Relaxed structures: P4/mmm SrNb4O6(001) on Fddd TiSi2(010)

6 cells of SrNb4O6(001) on 5 of TiSi2(010), with [010] along [30-1]; the film is strained by +0.6% and −2.8% in the plane and +0.7% along its normal. The learned potential PET-MAD placed the film on the substrate, for up to three pairs of terminations. DFT then relaxed up to 6 Å on each side of the interface, with the rest of the substrate held and the rest of the film rigid, and the same atoms of each slab alone.

The interface (48 Nb, 72 O, 60 Si, 12 Sr and 30 Ti atoms), relaxed in r2SCAN+rVV10:
222
Lattice="7.1659 4.2541 0 -9.5545 8.5082 0 0 0 40.96" pbc="T T F"
Si -1.204 2.115 6.762
Si -3.593 6.37 6.762
Si 1.184 6.369 6.762
Si -5.982 10.623 6.762
Si -1.204 10.623 6.762
Ti -2.383 4.252 7.296
Ti 2.394 4.252 7.296
Ti -9.549 8.506 7.296
Ti -4.772 8.506 7.296
Ti 0.005 8.506 7.296
Si 1.194 2.13 8.038
Si -5.972 6.384 8.038
Si -1.194 6.384 8.038
Si 3.583 6.384 8.038
Si -3.583 10.638 8.038
Si -4.775 4.255 8.441
Si 0.002 4.255 8.441
Si 4.779 4.255 8.441
Si -7.164 8.509 8.441
Si -2.387 8.509 8.441
Ti -1.197 2.128 9.369
Ti 3.581 2.128 9.369
Ti -3.585 6.382 9.369
Ti 1.192 6.383 9.369
Ti -1.197 10.636 9.369
Si -0.001 0.001 10.052
Si -2.389 4.255 10.052
Si 2.388 4.255 10.052
Si -4.778 8.509 10.052
Si -0.001 8.509 10.052
Si 1.191 2.126 10.61
Si -5.975 6.38 10.61
Si -1.198 6.38 10.61
Si 3.579 6.38 10.61
Si -3.586 10.634 10.61
Ti -4.777 4.255 11.343
Ti 0 4.255 11.343
Ti 4.777 4.255 11.343
Ti -7.166 8.509 11.343
Ti -2.388 8.509 11.343
Si -1.194 2.127 12.067
Si 3.583 2.127 12.067
Si -3.583 6.381 12.067
Si 1.194 6.381 12.067
Si -1.194 10.635 12.067
Si 0 0 12.688
Si -2.389 4.254 12.688
Si 2.389 4.254 12.688
Si -4.777 8.508 12.688
Si 0 8.508 12.688
Ti 1.198 2.125 13.456
Ti -5.977 6.386 13.454
Ti -1.196 6.374 13.453
Ti 3.584 6.39 13.451
Ti -3.584 10.637 13.476
Si -7.164 8.511 14.149
Si 0.016 4.254 14.158
Si 4.765 4.266 14.181
Si -2.374 8.502 14.18
Si 2.376 8.514 14.155
Si 1.197 6.384 14.636
Si -1.172 2.123 14.743
Si -3.604 6.393 14.744
Si 3.566 2.154 14.783
Si -1.175 10.617 14.782
Ti -2.388 4.257 15.288
Ti -4.785 8.536 15.358
Ti -2.377 12.743 15.359
Ti 2.369 4.255 15.521
Ti 0.023 8.514 15.515
Si -1.257 6.351 16.335
Si 3.642 6.423 16.33
Si -3.583 10.642 16.435
Si 1.155 2.083 16.453
Si -5.931 6.431 16.451
Si 4.795 4.285 16.807
Si -7.158 8.514 16.848
Si -2.4 8.495 16.798
Si 0.011 4.208 16.865
Si -4.776 4.318 16.867
Ti 1.192 6.397 17.227
Ti 3.606 2.155 17.566
Ti -1.215 10.625 17.565
Si -2.369 4.28 17.7
Si 0.013 0.039 17.835
Ti -1.216 2.145 17.787
Ti -3.56 6.387 17.788
Si -4.765 8.51 17.833
Si 2.526 4.606 18.317
Si -0.108 8.216 18.322
O -1.24 2.398 19.848
O -3.539 6.138 19.85
O 2.049 4.176 19.973
Sr -0.549 5.221 20.042
Sr 2.962 7.592 20.038
O 0.396 8.625 19.979
O -5.644 10.145 19.993
O -1.516 11.166 19.995
Sr 1.362 1.772 20.12
Sr -6.128 6.784 20.116
Sr 5.019 3.91 20.16
Sr -2.615 8.892 20.159
O 1.207 6.401 21.619
O 3.948 5.671 21.733
O -1.537 7.133 21.717
O -0.369 0.663 21.775
Nb -1.392 2.483 21.82
O -2.378 4.276 21.752
Nb -3.367 6.067 21.82
O -4.391 7.887 21.772
O -7.159 8.528 21.831
Nb 2.184 4.626 21.932
Nb 0.228 8.177 21.931
Nb -5.402 9.66 21.868
O -3.576 10.656 21.895
Nb -1.748 11.652 21.868
O 0.372 3.542 21.992
O -5.126 5.008 22.014
O 3.173 2.912 22.264
O -0.764 9.889 22.258
O -1.476 2.413 23.775
O 2.11 4.865 23.822
O -3.272 6.144 23.774
O 0.292 7.932 23.821
O -5.345 9.503 23.819
O -1.804 11.803 23.819
Sr 1.384 1.74 23.938
Sr -6.14 6.811 23.936
Sr 5.029 3.922 23.962
Sr -0.589 5.348 23.975
Sr 2.997 7.454 23.972
Sr -2.617 8.883 23.963
O -0.386 0.73 25.751
O 3.197 2.857 25.751
O 0.408 3.567 25.753
O -2.376 4.275 25.751
O -5.165 4.985 25.753
O 3.991 5.694 25.753
O 1.207 6.402 25.751
O -1.583 7.112 25.753
O -4.367 7.82 25.751
O -7.156 8.53 25.753
O -0.784 9.947 25.751
O -3.573 10.657 25.753
Nb -1.383 2.502 25.922
Nb 2.2 4.629 25.922
Nb -3.373 6.047 25.922
Nb 0.21 8.174 25.922
Nb -5.364 9.592 25.922
Nb -1.781 11.719 25.922
Nb -0.386 0.728 27.888
Nb 3.196 2.855 27.888
Nb 0.409 3.57 27.886
Nb -2.377 4.273 27.888
Nb -5.165 4.988 27.886
Nb 3.992 5.697 27.886
Nb 1.206 6.4 27.888
Nb -1.582 7.115 27.886
Nb -4.368 7.818 27.888
Nb -7.155 8.533 27.886
Nb -0.785 9.945 27.888
Nb -3.572 10.66 27.886
O 1.402 1.794 27.979
O 4.985 3.921 27.979
O -0.588 5.339 27.979
O -6.162 6.757 27.979
O 2.994 7.466 27.979
O -2.579 8.884 27.979
O -0.387 0.73 30.028
Nb -1.382 2.502 30.028
O 3.196 2.857 30.028
O 0.41 3.565 30.027
O -2.377 4.276 30.028
Nb 2.2 4.629 30.028
O -5.164 4.983 30.027
O 3.993 5.692 30.027
Nb -3.373 6.047 30.028
O 1.206 6.402 30.028
O -1.581 7.11 30.027
O -4.368 7.821 30.028
Nb 0.21 8.174 30.028
O -7.154 8.528 30.027
Nb -5.363 9.592 30.028
O -0.785 9.948 30.028
O -3.571 10.655 30.027
Nb -1.781 11.719 30.028
O 1.405 1.792 32.045
O 4.988 3.919 32.045
O -0.586 5.337 32.045
O -6.159 6.755 32.045
O 2.997 7.464 32.045
O -2.576 8.882 32.045
Nb -0.383 0.724 32.228
Nb 3.2 2.851 32.228
Nb 0.406 3.565 32.24
Nb -2.374 4.269 32.228
Nb -5.167 4.983 32.24
Nb 3.989 5.692 32.24
Nb 1.209 6.396 32.228
Nb -1.584 7.11 32.24
Nb -4.364 7.814 32.228
Nb -7.158 8.528 32.24
Nb -0.782 9.941 32.228
Nb -3.575 10.655 32.24
Nb -1.38 2.509 34.153
Nb 2.203 4.636 34.153
Nb -3.371 6.054 34.153
Nb 0.212 8.181 34.153
Nb -5.361 9.599 34.153
Nb -1.778 11.726 34.153
O -0.388 0.732 34.291
O 3.195 2.859 34.291
O 0.405 3.57 34.273
O -2.378 4.277 34.291
O -5.168 4.988 34.273
O 3.988 5.697 34.273
O 1.205 6.404 34.291
O -1.585 7.115 34.273
O -4.369 7.822 34.291
O -7.159 8.533 34.273
O -0.786 9.949 34.291
O -3.576 10.66 34.273

The strained slab of P4/mmm SrNb4O6(001) alone (48 Nb, 72 O and 12 Sr atoms), relaxed in r2SCAN+rVV10:
132
Lattice="7.1659 4.2541 0 -9.5545 8.5082 0 0 0 28" pbc="T T F"
O -1.251 2.191 6.833
O 2.067 4.951 6.833
O -3.494 6.371 6.834
O 0.335 7.86 6.834
O -5.227 9.282 6.833
O -1.911 12.041 6.833
Sr 1.265 1.687 7.078
Sr 5.127 4.036 7.077
Sr -0.451 5.455 7.076
Sr -6.018 6.876 7.077
Sr 2.858 7.355 7.078
Sr -2.711 8.776 7.078
O 3.194 2.861 8.488
O -2.38 4.278 8.492
O -0.785 9.951 8.49
O 0.407 3.573 8.713
Nb 2.208 4.62 8.75
O -5.164 4.991 8.706
O -3.571 10.663 8.714
Nb -1.389 2.521 8.75
O 3.994 5.694 8.77
Nb -3.365 6.038 8.751
O -1.579 7.114 8.779
Nb 0.205 8.194 8.751
O -7.152 8.533 8.769
Nb -5.369 9.612 8.75
Nb -1.771 11.711 8.75
O -0.383 0.736 8.991
O 1.21 6.409 8.992
O -4.365 7.826 8.991
O -1.436 2.644 10.691
O 2.256 4.495 10.691
O -3.321 5.911 10.691
O 0.161 8.321 10.691
O -5.416 9.736 10.69
O -1.724 11.587 10.691
Sr 1.406 1.805 10.928
Sr 4.993 3.921 10.927
Sr -0.581 5.338 10.927
Sr -6.154 6.756 10.928
Sr 2.998 7.478 10.928
Sr -2.574 8.897 10.927
O -0.382 0.736 12.652
O 3.201 2.863 12.652
O 0.411 3.573 12.653
O -2.373 4.281 12.652
O -5.162 4.991 12.653
O 3.994 5.7 12.653
O 1.21 6.408 12.652
O -1.579 7.118 12.653
O -4.363 7.826 12.652
O -7.152 8.536 12.653
O -0.78 9.953 12.652
O -3.57 10.663 12.653
Nb -1.379 2.508 12.822
Nb 2.204 4.635 12.822
Nb -3.37 6.053 12.822
Nb 0.213 8.18 12.822
Nb -5.36 9.598 12.822
Nb -1.777 11.725 12.822
Nb -0.383 0.734 14.789
Nb 3.2 2.861 14.789
Nb 0.412 3.576 14.787
Nb -2.373 4.279 14.789
Nb -5.161 4.994 14.787
Nb 3.995 5.703 14.787
Nb 1.21 6.406 14.789
Nb -1.578 7.121 14.787
Nb -4.364 7.824 14.789
Nb -7.152 8.539 14.787
Nb -0.781 9.951 14.789
Nb -3.569 10.666 14.787
O 1.406 1.8 14.88
O 4.989 3.927 14.88
O -0.585 5.345 14.88
O -6.158 6.763 14.88
O 2.998 7.472 14.88
O -2.575 8.89 14.88
O -0.383 0.736 16.928
Nb -1.379 2.508 16.928
O 3.2 2.863 16.928
O 0.413 3.571 16.928
O -2.373 4.281 16.928
Nb 2.204 4.635 16.928
O -5.16 4.989 16.928
O 3.996 5.698 16.928
Nb -3.369 6.053 16.928
O 1.209 6.408 16.928
O -1.577 7.116 16.928
O -4.364 7.826 16.928
Nb 0.214 8.18 16.928
O -7.151 8.534 16.928
Nb -5.36 9.598 16.928
O -0.781 9.953 16.928
O -3.568 10.661 16.928
Nb -1.777 11.725 16.928
O 1.408 1.798 18.945
O 4.991 3.925 18.945
O -0.582 5.343 18.945
O -6.156 6.761 18.945
O 3.001 7.47 18.945
O -2.573 8.888 18.945
Nb -0.38 0.73 19.128
Nb 3.203 2.857 19.128
Nb 0.41 3.571 19.14
Nb -2.37 4.275 19.128
Nb -5.163 4.989 19.14
Nb 3.993 5.698 19.14
Nb 1.213 6.402 19.128
Nb -1.581 7.116 19.14
Nb -4.361 7.82 19.128
Nb -7.154 8.534 19.14
Nb -0.778 9.947 19.128
Nb -3.571 10.661 19.14
Nb -1.377 2.514 21.053
Nb 2.206 4.641 21.053
Nb -3.367 6.059 21.053
Nb 0.216 8.187 21.053
Nb -5.357 9.604 21.053
Nb -1.775 11.732 21.053
O -0.384 0.738 21.191
O 3.199 2.865 21.191
O 0.409 3.576 21.173
O -2.375 4.283 21.191
O -5.164 4.994 21.173
O 3.992 5.703 21.173
O 1.208 6.41 21.191
O -1.582 7.121 21.173
O -4.365 7.828 21.191
O -7.155 8.539 21.173
O -0.782 9.955 21.191
O -3.572 10.666 21.173

The interface (48 Nb, 72 O, 60 Si, 12 Sr and 30 Ti atoms), relaxed in r2SCAN+rVV10:
222
Lattice="7.1659 4.2541 0 -9.5545 8.5082 0 0 0 40.96" pbc="T T F"
Si -1.204 2.115 6.701
Si -3.593 6.37 6.701
Si 1.184 6.369 6.701
Si -5.982 10.623 6.701
Si -1.204 10.623 6.701
Ti -2.383 4.252 7.235
Ti 2.394 4.252 7.235
Ti -9.549 8.506 7.235
Ti -4.772 8.506 7.235
Ti 0.005 8.506 7.235
Si 1.194 2.13 7.977
Si -5.972 6.384 7.977
Si -1.194 6.384 7.977
Si 3.583 6.384 7.977
Si -3.583 10.638 7.977
Si -4.775 4.255 8.381
Si 0.002 4.255 8.381
Si 4.779 4.255 8.381
Si -7.164 8.509 8.381
Si -2.387 8.509 8.381
Ti -1.197 2.128 9.309
Ti 3.581 2.128 9.309
Ti -3.585 6.382 9.309
Ti 1.192 6.383 9.309
Ti -1.197 10.636 9.309
Si -0.001 0.001 9.992
Si -2.389 4.255 9.992
Si 2.388 4.255 9.992
Si -4.778 8.509 9.992
Si -0.001 8.509 9.992
Si 1.191 2.126 10.549
Si -5.975 6.38 10.549
Si -1.198 6.38 10.549
Si 3.579 6.38 10.549
Si -3.586 10.634 10.549
Ti -4.777 4.255 11.282
Ti 0 4.255 11.282
Ti 4.777 4.255 11.282
Ti -7.166 8.509 11.282
Ti -2.388 8.509 11.282
Si -1.194 2.127 12.006
Si 3.583 2.127 12.006
Si -3.583 6.381 12.006
Si 1.194 6.381 12.006
Si -1.194 10.635 12.006
Si 0 0 12.628
Si -2.389 4.254 12.628
Si 2.389 4.254 12.628
Si -4.777 8.508 12.628
Si 0 8.508 12.628
Ti -1.196 6.383 13.338
Ti 1.191 2.123 13.401
Ti -5.964 6.377 13.409
Ti 3.574 6.387 13.4
Ti -3.581 10.641 13.402
Si -0.006 4.269 14.028
Si -2.384 8.499 14.033
Si -4.775 4.254 14.128
Si 4.775 4.259 14.086
Si -7.161 8.508 14.083
Si -1.215 2.137 14.71
Si 3.59 2.131 14.716
Si -3.596 6.366 14.699
Si 1.205 6.398 14.694
Si -1.178 10.632 14.717
Ti 2.414 4.248 15.317
Ti 7.162 4.255 15.299
Ti -4.802 8.52 15.318
Ti -2.416 4.244 15.479
Ti 0.035 8.528 15.467
Si -1.2 6.393 15.864
Si 3.528 6.395 16.238
Si 1.27 1.985 16.317
Si -5.912 6.373 16.255
Si -3.649 10.773 16.39
Si 0.255 4.067 16.5
Si -2.634 8.679 16.498
Si 4.712 4.346 16.812
Si -7.091 8.424 16.809
Si -4.78 4.257 16.972
Ti 1.088 6.358 17.532
Ti 3.574 2.13 17.552
Ti -1.176 2.153 17.605
Ti -3.468 6.385 17.6
Ti -1.226 10.639 17.616
Si -0.984 7.888 17.748
Si 0.027 0.037 17.8
Si -1.361 4.914 17.753
Si 2.409 4.304 17.935
Si -4.778 8.474 17.941
Nb 0.829 2.908 19.625
O -1.091 1.999 19.744
Nb 4.358 5.007 19.69
Nb -6.803 7.84 19.682
Nb -3.266 9.934 19.704
O 5.226 3.141 19.85
Nb -4.803 4.298 19.846
O -3.136 5.562 19.85
Nb -1.205 6.426 19.817
O -1.338 10.823 19.754
O 1.913 1.217 19.855
O -5.839 6.043 19.886
O 3.398 6.806 19.878
O 0.689 7.32 19.896
O -0.18 4.628 20.041
O -2.232 8.211 20.032
O 2.557 4.02 20.067
O -5 8.826 20.069
O -0.019 0.045 21.835
Nb -1.009 1.825 21.824
Nb -1.423 11.024 21.829
Nb 1.772 1.108 21.917
Nb 5.352 3.241 21.915
Nb -3.037 5.365 21.905
Nb -5.812 6.051 21.93
Nb 3.382 6.803 21.927
Nb 0.604 7.489 21.936
O 3.562 2.174 22.023
O -2.002 3.605 22.006
Nb 2.575 3.952 22.022
Nb -0.209 4.654 22.02
Nb -2.222 8.2 22.013
Nb -5.002 8.907 22.024
O -0.428 9.25 22.024
O 1.59 5.729 22.074
O -4.02 7.125 22.072
Nb 0.767 2.871 24.038
Nb 4.378 5.015 24.034
Nb -6.813 7.841 24.036
Nb -3.2 9.982 24.043
O 1.762 1.106 24.091
O -1.008 1.812 24.059
O 5.363 3.244 24.09
Nb -4.795 4.304 24.07
O -3.009 5.367 24.095
O -5.806 6.072 24.108
Nb -1.216 6.426 24.066
O 3.379 6.787 24.105
O 0.58 7.49 24.11
O -2.206 8.204 24.149
O -1.424 11.043 24.061
O 2.57 3.947 24.153
O -0.224 4.65 24.152
O -5.001 8.908 24.152
O -0.022 0.048 26.151
Nb 1.772 1.109 26.24
Nb -1.017 1.823 26.242
O 3.561 2.175 26.151
Nb 5.355 3.236 26.24
O -2.013 3.593 26.151
Nb 2.566 3.95 26.242
Nb -0.219 4.654 26.24
Nb -3.007 5.368 26.242
O 1.57 5.72 26.151
Nb -5.792 6.072 26.24
Nb 3.364 6.781 26.24
O -4.003 7.138 26.151
Nb 0.575 7.495 26.242
Nb -2.209 8.199 26.24
Nb -4.998 8.914 26.242
O -0.42 9.265 26.151
Nb -1.415 11.04 26.242
Nb 0.776 2.884 28.207
Nb -4.798 4.302 28.207
Nb 4.359 5.011 28.207
Nb -1.215 6.429 28.207
Nb -6.788 7.847 28.207
Nb -3.205 9.974 28.207
O 1.77 1.11 28.376
O -1.015 1.821 28.375
O 5.353 3.237 28.376
O 2.567 3.948 28.375
O -0.221 4.655 28.376
O -3.006 5.366 28.375
O -5.794 6.073 28.376
O 3.362 6.782 28.376
O 0.577 7.493 28.375
O -2.211 8.2 28.376
O -4.996 8.911 28.375
O -1.413 11.038 28.375
Sr -0.012 0.057 30.114
Sr 3.571 2.184 30.114
Sr -2.002 3.602 30.114
Sr 1.58 5.729 30.114
Sr -3.993 7.147 30.114
Sr -0.41 9.274 30.114
O 0.763 2.873 30.335
O -4.811 4.291 30.335
O 4.346 5 30.335
O -1.228 6.418 30.335
O -6.801 7.836 30.335
O -3.218 9.963 30.335
O 1.774 1.114 32.296
O -1.022 1.822 32.298
Nb 0.777 2.888 32.291
O 5.357 3.241 32.296
O 2.561 3.949 32.298
Nb -4.796 4.306 32.291
O -0.216 4.659 32.296
Nb 4.36 5.015 32.291
O -3.012 5.367 32.298
O -5.79 6.077 32.296
Nb -1.213 6.433 32.291
O 3.367 6.786 32.296
O 0.571 7.494 32.298
Nb -6.787 7.851 32.291
O -2.207 8.204 32.296
O -5.003 8.912 32.298
Nb -3.204 9.978 32.291
O -1.42 11.039 32.298
Sr -0.006 0.069 33.935
Sr 3.577 2.196 33.935
Sr -1.996 3.614 33.935
Sr 1.587 5.741 33.935
Sr -3.987 7.159 33.935
Sr -0.404 9.286 33.935
O 0.749 2.854 34.25
O 4.332 4.981 34.25
O -1.241 6.399 34.25
O -6.815 7.817 34.25
O 2.342 8.526 34.25
O -3.232 9.944 34.25

The strained slab of P4/mmm SrNb4O6(001) alone (48 Nb, 72 O and 12 Sr atoms), relaxed in r2SCAN+rVV10:
132
Lattice="7.1659 4.2541 0 -9.5545 8.5082 0 0 0 28" pbc="T T F"
O 1.694 1.139 6.849
O -1.092 1.848 6.845
O 5.277 3.266 6.849
O 2.491 3.975 6.844
O -0.296 4.684 6.849
O -3.083 5.394 6.844
O -5.869 6.102 6.849
O 3.287 6.811 6.849
O 0.5 7.52 6.845
O -2.287 8.229 6.849
O -5.073 8.938 6.845
O -1.49 11.066 6.844
Nb 0.7 2.912 6.949
Nb 4.283 5.039 6.949
Nb -1.291 6.457 6.949
Nb -6.864 7.875 6.949
Nb 2.292 8.584 6.949
Nb -3.281 10.002 6.949
Nb 1.695 1.139 8.909
Nb -1.092 1.848 8.872
Nb 5.278 3.265 8.909
Nb 2.49 3.975 8.872
Nb -0.295 4.683 8.909
Nb -3.083 5.393 8.872
Nb -5.869 6.101 8.909
Nb 3.287 6.811 8.909
Nb 0.501 7.52 8.872
Nb -2.286 8.229 8.909
Nb -5.073 8.938 8.872
Nb -1.491 11.065 8.872
O 3.486 2.202 9.05
O -2.087 3.62 9.05
O 7.069 4.329 9.05
O 1.496 5.748 9.051
O -4.078 7.166 9.05
O -0.495 9.293 9.051
O 1.694 1.139 11.072
O -1.093 1.848 11.07
Nb 0.699 2.912 11.082
O 5.277 3.266 11.072
O 2.49 3.975 11.07
O -0.296 4.684 11.072
Nb 4.282 5.039 11.082
O -3.083 5.393 11.07
O -5.869 6.103 11.072
Nb -1.292 6.457 11.082
O 3.287 6.811 11.072
O 0.5 7.52 11.07
Nb -6.865 7.875 11.082
O -2.287 8.229 11.072
Nb 2.291 8.584 11.082
O -5.074 8.938 11.07
Nb -3.282 10.002 11.082
O -1.491 11.065 11.07
O 3.484 2.203 13.106
O -2.089 3.621 13.106
O 7.067 4.33 13.106
O 1.494 5.748 13.106
O -4.08 7.166 13.106
O -0.497 9.293 13.106
Nb 1.696 1.137 13.195
Nb -1.093 1.851 13.197
Nb 5.279 3.264 13.195
Nb 2.49 3.978 13.197
Nb -0.295 4.682 13.195
Nb -3.084 5.396 13.197
Nb -5.868 6.1 13.195
Nb 3.288 6.809 13.195
Nb 0.499 7.524 13.197
Nb -2.285 8.227 13.195
Nb -5.074 8.942 13.197
Nb -1.491 11.069 13.197
Nb 0.7 2.912 15.162
Nb 4.283 5.039 15.162
Nb -1.291 6.457 15.162
Nb -6.864 7.875 15.162
Nb 2.292 8.584 15.162
Nb -3.281 10.002 15.162
O 1.694 1.138 15.332
O -1.091 1.849 15.33
O 5.277 3.265 15.332
O 2.491 3.976 15.33
O -0.297 4.683 15.332
O -3.082 5.394 15.33
O -5.87 6.101 15.332
O 3.286 6.81 15.332
O 0.501 7.521 15.33
O -2.288 8.228 15.332
O -5.072 8.939 15.33
O -1.49 11.066 15.33
Sr -0.088 0.085 17.069
Sr 3.495 2.212 17.069
Sr -2.079 3.63 17.069
Sr 1.504 5.757 17.069
Sr -4.069 7.175 17.069
Sr -0.486 9.302 17.069
O 0.687 2.901 17.29
O 4.269 5.028 17.29
O -1.304 6.446 17.29
O -6.877 7.864 17.29
O 2.279 8.573 17.29
O -3.294 9.991 17.29
Nb 0.701 2.916 19.246
Nb 4.284 5.043 19.246
Nb -1.289 6.461 19.246
Nb -6.863 7.879 19.246
Nb 2.294 8.588 19.246
Nb -3.28 10.006 19.246
O 1.698 1.142 19.251
O -1.098 1.85 19.253
O 5.281 3.269 19.251
O 2.485 3.977 19.253
O -0.292 4.687 19.251
O -3.088 5.395 19.253
O -5.866 6.105 19.251
O 3.291 6.814 19.251
O 0.494 7.522 19.253
O -2.283 8.232 19.251
O -5.079 8.94 19.253
O -1.496 11.067 19.253
Sr -0.082 0.097 20.89
Sr 3.501 2.224 20.89
Sr -2.072 3.642 20.89
Sr 1.511 5.769 20.89
Sr -4.063 7.187 20.89
Sr -0.48 9.314 20.89
O 0.673 2.882 21.206
O 4.256 5.009 21.206
O -1.317 6.427 21.206
O -6.891 7.845 21.206
O 2.266 8.554 21.206
O -3.308 9.972 21.206
